Relaxed surfaces of VFe3Al2 (P-3m1)

Miller indices refer to the conventional cell with roughly a = 4.0 Å, c = 4.9 Å. A slab's termination, or an adsorbate's site, needn't be the most stable one. Unless it was free, the lattice is the bulk crystal's, which may come from another functional.

A (11-20) slab (16 Al, 24 Fe and 8 V atoms, net moment 22.7 μB), relaxed in RPBE:
48
Lattice="7.0389 0 0 0.0071 10.0105 0 0 0 20.6536" pbc="T T F"
Al 2.341 1.617 7.109
Al 4.701 3.388 7.109
Al 2.345 6.622 7.109
Al 4.705 8.393 7.109
Fe 4.748 0.875 7.278
Fe 0.002 2.503 7.285
Fe 2.294 4.13 7.278
Fe 4.752 5.88 7.278
Fe 0.005 7.508 7.285
Fe 2.298 9.135 7.278
V 0 0 7.375
V 0.004 5.005 7.375
Fe 3.521 2.503 9.238
Fe 3.525 7.508 9.238
V 3.519 0 9.272
Fe 1.171 0.798 9.274
Fe 5.871 4.207 9.274
V 3.523 5.005 9.272
Fe 1.175 5.803 9.274
Fe 5.875 9.212 9.274
Al 5.87 1.693 9.368
Al 1.172 3.312 9.368
Al 5.874 6.698 9.368
Al 1.176 8.318 9.368
Al 2.351 1.693 11.285
Al 4.691 3.312 11.285
Al 2.355 6.698 11.285
Al 4.695 8.318 11.285
V 0 0 11.382
Fe 4.691 0.798 11.379
Fe 0.002 2.503 11.416
Fe 2.352 4.207 11.379
V 0.004 5.005 11.382
Fe 4.694 5.803 11.379
Fe 0.005 7.508 11.416
Fe 2.355 9.212 11.379
V 3.519 0 13.278
V 3.523 5.005 13.278
Fe 1.229 0.875 13.376
Fe 3.521 2.503 13.369
Fe 5.814 4.13 13.376
Fe 1.232 5.88 13.376
Fe 3.525 7.508 13.369
Fe 5.817 9.135 13.376
Al 5.861 1.617 13.544
Al 1.182 3.388 13.544
Al 5.864 6.622 13.544
Al 1.185 8.393 13.544

A (11-20) slab with C added as an adsorbate (16 Al, 1 C, 24 Fe and 8 V atoms, net moment 19 μB), relaxed in RPBE with the first 24 atoms held:
49
Lattice="7.0389 0 0 0.0071 10.0105 0 0 0 20.6536" pbc="T T F"
Al 2.341 1.617 5.859
Al 4.701 3.388 5.859
Al 2.345 6.622 5.859
Al 4.705 8.393 5.859
Fe 4.748 0.875 6.028
Fe 0.002 2.503 6.035
Fe 2.294 4.13 6.028
Fe 4.752 5.88 6.028
Fe 0.005 7.508 6.035
Fe 2.298 9.135 6.028
V 0 0 6.125
V 0.004 5.005 6.125
V 3.519 0 8.022
Fe 1.171 0.798 8.024
Fe 3.521 2.503 7.988
Fe 5.871 4.207 8.024
V 3.523 5.005 8.022
Fe 1.175 5.803 8.024
Fe 3.525 7.508 7.988
Fe 5.875 9.212 8.024
Al 5.87 1.693 8.118
Al 1.172 3.312 8.118
Al 5.874 6.698 8.118
Al 1.176 8.318 8.118
Al 2.363 1.686 10.042
Al 4.694 3.315 10.046
Al 2.33 6.688 10.012
Al 4.704 8.326 10.046
V 0.028 0.018 10.082
Fe 4.698 0.794 10.137
Fe 2.348 4.199 10.129
V 7.034 5.012 10.128
Fe 4.678 5.811 10.137
Fe 2.37 9.212 10.129
Fe 0.011 2.51 10.156
Fe 7.035 7.507 10.151
V 3.514 4.991 12.028
V 3.504 0.02 12.074
Fe 1.243 0.865 12.139
Fe 3.515 2.49 12.126
Fe 5.82 4.179 12.142
Fe 1.189 5.849 12.116
Fe 3.467 7.44 12.084
Fe 5.882 9.178 12.102
Al 1.189 8.385 12.249
Al 5.861 1.618 12.269
Al 1.172 3.37 12.295
Al 5.847 6.681 12.31
C 4.624 8.36 13.045

A (11-20) slab with C added as an adsorbate (16 Al, 1 C, 24 Fe and 8 V atoms, net moment 19.3 μB), relaxed in RPBE with the first 24 atoms held:
49
Lattice="7.0389 0 0 0.0071 10.0105 0 0 0 20.6536" pbc="T T F"
Al 2.341 1.617 5.859
Al 4.701 3.388 5.859
Al 2.345 6.622 5.859
Al 4.705 8.393 5.859
Fe 4.748 0.875 6.028
Fe 0.002 2.503 6.035
Fe 2.294 4.13 6.028
Fe 4.752 5.88 6.028
Fe 0.005 7.508 6.035
Fe 2.298 9.135 6.028
V 0 0 6.125
V 0.004 5.005 6.125
V 3.519 0 8.022
Fe 1.171 0.798 8.024
Fe 3.521 2.503 7.988
Fe 5.871 4.207 8.024
V 3.523 5.005 8.022
Fe 1.175 5.803 8.024
Fe 3.525 7.508 7.988
Fe 5.875 9.212 8.024
Al 5.87 1.693 8.118
Al 1.172 3.312 8.118
Al 5.874 6.698 8.118
Al 1.176 8.318 8.118
Al 2.336 1.696 10.027
Al 4.668 3.303 10.014
Al 2.378 6.707 10.014
Al 4.71 8.314 10.027
V 0 0 10.13
Fe 4.68 0.794 10.121
Fe 2.334 4.225 10.131
Fe 4.712 5.785 10.131
Fe 2.366 9.217 10.121
Fe 7.023 2.505 10.156
V 0.004 5.005 10.152
Fe 0.023 7.505 10.156
V 3.519 0 12.025
V 3.523 5.005 12.021
Fe 1.243 0.868 12.12
Fe 3.483 2.48 12.114
Fe 5.656 4.024 12.122
Fe 1.39 5.986 12.122
Fe 3.563 7.53 12.114
Fe 5.803 9.143 12.12
Al 5.869 1.59 12.298
Al 1.159 3.37 12.275
Al 5.887 6.641 12.275
Al 1.177 8.421 12.298
C 0.004 5.005 12.655

A (11-20) slab with O added as an adsorbate (16 Al, 24 Fe, 1 O and 8 V atoms, net moment 22.3 μB), relaxed in RPBE with the first 24 atoms held:
49
Lattice="7.0389 0 0 0.0071 10.0105 0 0 0 20.6536" pbc="T T F"
Al 2.341 1.617 5.859
Al 4.701 3.388 5.859
Al 2.345 6.622 5.859
Al 4.705 8.393 5.859
Fe 4.748 0.875 6.028
Fe 0.002 2.503 6.035
Fe 2.294 4.13 6.028
Fe 4.752 5.88 6.028
Fe 0.005 7.508 6.035
Fe 2.298 9.135 6.028
V 0 0 6.125
V 0.004 5.005 6.125
V 3.519 0 8.022
Fe 1.171 0.798 8.024
Fe 3.521 2.503 7.988
Fe 5.871 4.207 8.024
V 3.523 5.005 8.022
Fe 1.175 5.803 8.024
Fe 3.525 7.508 7.988
Fe 5.875 9.212 8.024
Al 5.87 1.693 8.118
Al 1.172 3.312 8.118
Al 5.874 6.698 8.118
Al 1.176 8.318 8.118
Al 2.347 1.693 10.03
Al 4.693 3.31 10.048
Al 2.357 6.691 10.045
V 7.02 0.01 10.116
Fe 4.679 0.792 10.119
Fe 7.038 2.499 10.147
Fe 2.36 4.216 10.122
V 0.017 5.014 10.124
Fe 4.686 5.786 10.118
Fe 0.014 7.507 10.13
Al 4.687 8.298 10.066
Fe 2.355 9.211 10.121
V 3.504 0.008 12.02
Fe 1.21 0.908 12.127
Fe 3.494 2.495 12.124
Fe 5.831 4.175 12.119
V 3.601 4.926 12.106
Fe 5.763 9.191 12.141
Al 1.166 3.403 12.211
Fe 1.262 5.943 12.216
Al 5.889 6.681 12.189
Fe 3.439 7.528 12.192
Al 1.093 8.469 12.187
Al 5.843 1.66 12.275
O 2.849 6.087 13.316
